Relaxed surfaces of La2MoN3 (Immm)

Miller indices refer to the conventional cell with roughly a = 3.6 Å, b = 4.0 Å, c = 13.0 Å. A slab's termination, or an adsorbate's site, needn't be the most stable one. Unless it was free, the lattice is the bulk crystal's, which may come from another functional.

A (001) slab (4 La, 2 Mo and 6 N atoms), relaxed in r2SCAN:
12
Lattice="3.6289 0 0 0 4.0178 0 0 0 26.2101" pbc="T T F"
N 0 0 7.861
La 1.814 2.009 7.982
Mo 0 0 9.826
N 0 2.009 9.828
La 1.814 2.009 11.76
N 0 0 11.876
N 1.814 2.009 14.334
La 0 0 14.45
N 1.814 0 16.382
Mo 1.814 2.009 16.384
La 0 0 18.228
N 1.814 2.009 18.35

A (001) slab with O added as an adsorbate (16 La, 8 Mo, 24 N and 1 O atoms), relaxed in r2SCAN with the first 24 atoms held:
49
Lattice="0 8.0356 0 -7.2578 -4.0178 0 0 0 26.2101" pbc="T T F"
N -3.629 0 6.611
N 0 0 6.611
N -3.629 4.018 6.611
N 0 4.018 6.611
La -5.443 -2.009 6.732
La -5.443 2.009 6.732
La -1.814 2.009 6.732
La -1.814 6.027 6.732
N -3.629 -2.009 8.578
Mo -3.629 0 8.576
Mo 0 0 8.576
N -3.629 2.009 8.578
N 0 2.009 8.578
Mo -3.629 4.018 8.576
Mo 0 4.018 8.576
N 0 6.027 8.578
La -5.443 -2.009 10.51
La -5.443 2.009 10.51
La -1.814 2.009 10.51
La -1.814 6.027 10.51
N -3.629 0 10.626
N 0 0 10.626
N -3.629 4.018 10.626
N 0 4.018 10.626
N -1.814 1.93 13.044
N -1.814 6.105 13.044
N -5.443 -2.009 13.08
N -5.443 2.009 13.08
La -3.638 0 13.238
La -7.249 4.018 13.238
La -3.621 4.018 13.197
La -0.008 4.018 13.197
N -1.814 4.018 14.914
N -5.488 0 15.1
Mo -1.814 1.997 15.149
N -5.399 4.018 15.1
Mo -1.814 6.039 15.149
Mo -5.443 -2.009 15.169
N -1.814 0 15.246
Mo -5.443 2.009 15.169
La -7.236 0 16.965
N -1.814 2.299 16.979
La -3.651 4.018 16.965
N -1.814 5.737 16.979
N -5.443 -2.009 17.075
N -5.443 2.009 17.075
La -3.526 0 17.28
La -0.103 0 17.28
O -1.814 0 18.584

A (001) slab (16 La, 8 Mo and 24 N atoms), relaxed in r2SCAN with the first 24 atoms held:
48
Lattice="0 8.0356 0 -7.2578 -4.0178 0 0 0 26.2101" pbc="T T F"
N -3.629 0 6.611
N 0 0 6.611
N -3.629 4.018 6.611
N 0 4.018 6.611
La -5.443 -2.009 6.732
La -5.443 2.009 6.732
La -1.814 2.009 6.732
La -1.814 6.027 6.732
N -3.629 -2.009 8.578
Mo -3.629 0 8.576
Mo 0 0 8.576
N -3.629 2.009 8.578
N 0 2.009 8.578
Mo -3.629 4.018 8.576
Mo 0 4.018 8.576
N 0 6.027 8.578
La -5.443 -2.009 10.51
La -5.443 2.009 10.51
La -1.814 2.009 10.51
La -1.814 6.027 10.51
N -3.629 0 10.626
N 0 0 10.626
N -3.629 4.018 10.626
N 0 4.018 10.626
N -5.443 -2.009 13.084
N -5.443 2.009 13.084
N -1.814 2.008 13.084
N -1.814 6.028 13.084
La -3.63 0 13.199
La 0.001 0 13.199
La -3.629 4.018 13.199
La 0 4.018 13.199
Mo -5.443 -2.009 15.135
N -5.443 0 15.131
N -1.814 0 15.134
Mo -5.443 2.009 15.135
Mo -1.814 2.009 15.134
N -5.443 4.018 15.131
N -1.814 4.018 15.129
Mo -1.814 6.027 15.134
La -7.257 -4.018 16.982
La -3.63 0 16.982
La -3.628 4.018 16.984
La -0.001 4.018 16.984
N -5.443 -2.009 17.104
N -5.443 2.009 17.104
N -1.814 2.013 17.104
N -1.814 6.023 17.104
